Relaxed point defects in NiSi (P213)

Each is one defect in a periodic cell, named by the atoms that it adds and removes. Nearby atoms may have rearranged, and its site needn't be the most stable one. Unless it was free, the lattice is the bulk crystal's, which may come from another functional.

Sn in place of one Ni atom (Ni35Si36Sn), relaxed in r2SCAN:
72
Lattice="0 -4.4644 -8.9289 -8.9289 0 4.4644 -4.4644 8.9289 0" pbc="T T T"
Ni -4.94 2.686 -7.188
Si -2.65 -2.685 -7.144
Ni -7.101 -0.405 -6.283
Ni -2.689 -0.441 -6.269
Si -4.889 0.444 -6.276
Si -4.931 -4.016 -6.24
Ni -7.159 4.02 -6.209
Si -4.937 4.858 -6.039
Ni -6.237 -2.598 -4.928
Ni -1.821 -2.633 -4.877
Si -4.04 -1.768 -4.916
Si -8.523 -1.592 -4.944
Ni -10.669 1.763 -4.906
Ni -6.221 1.797 -4.909
Si -8.466 2.664 -4.895
Si -4.012 2.668 -4.917
Si -1.812 -0.43 -4.073
Si -10.524 3.996 -4.066
Sn -8.537 -4.062 -4.05
Si -10.701 -0.464 -4.018
Si -6.261 -0.394 -4.024
Ni -8.474 0.506 -3.995
Ni -4.016 0.478 -4.031
Si -6.264 4.03 -4.004
Ni -8.428 4.951 -4.02
Ni -3.983 4.89 -3.939
Ni -4.86 -1.718 -2.684
Si -11.603 1.827 -2.69
Si -7.105 1.811 -2.655
Si -2.679 1.827 -2.678
Ni -4.908 2.681 -2.69
Si -7.126 6.274 -2.656
Ni -4.929 7.11 -2.698
Si -7.009 -2.562 -2.567
Ni -9.386 -1.786 -2.617
Ni -9.327 2.661 -2.645
Ni -7.151 -0.403 -1.76
Ni -2.714 -0.449 -1.818
Si -9.382 0.435 -1.815
Si -4.902 0.466 -1.807
Ni -11.543 4.009 -1.765
Ni -7.129 4.018 -1.78
Ni -2.669 4.009 -1.757
Si -4.906 4.847 -1.775
Si -9.33 4.914 -1.806
Ni -1.782 1.736 -0.484
Ni -10.713 1.789 -0.471
Ni -6.284 6.213 -0.464
Si -4.005 6.841 -0.528
Si -8.475 -1.822 -0.413
Ni -6.262 1.77 -0.434
Si -4.024 2.622 -0.441
Si -8.482 2.678 -0.437
Ni -10.674 6.23 -0.396
Si -8.525 7.129 -0.439
Ni -8.458 0.454 0.36
Si -10.717 4.021 0.438
Si -6.268 4.009 0.43
Ni -8.476 4.918 0.445
Si -6.303 -0.448 0.467
Ni -4.134 0.474 0.471
Ni -3.992 4.792 0.484
Si -6.552 8.382 0.462
Si -7.156 1.786 1.823
Ni -9.37 2.724 1.764
Ni -4.92 2.664 1.78
Si -11.567 6.263 1.808
Si -7.128 6.254 1.811
Ni -9.368 7.163 1.799
Si -9.481 0.461 2.392
Si -9.354 4.926 2.645
Ni -11.676 8.452 2.698
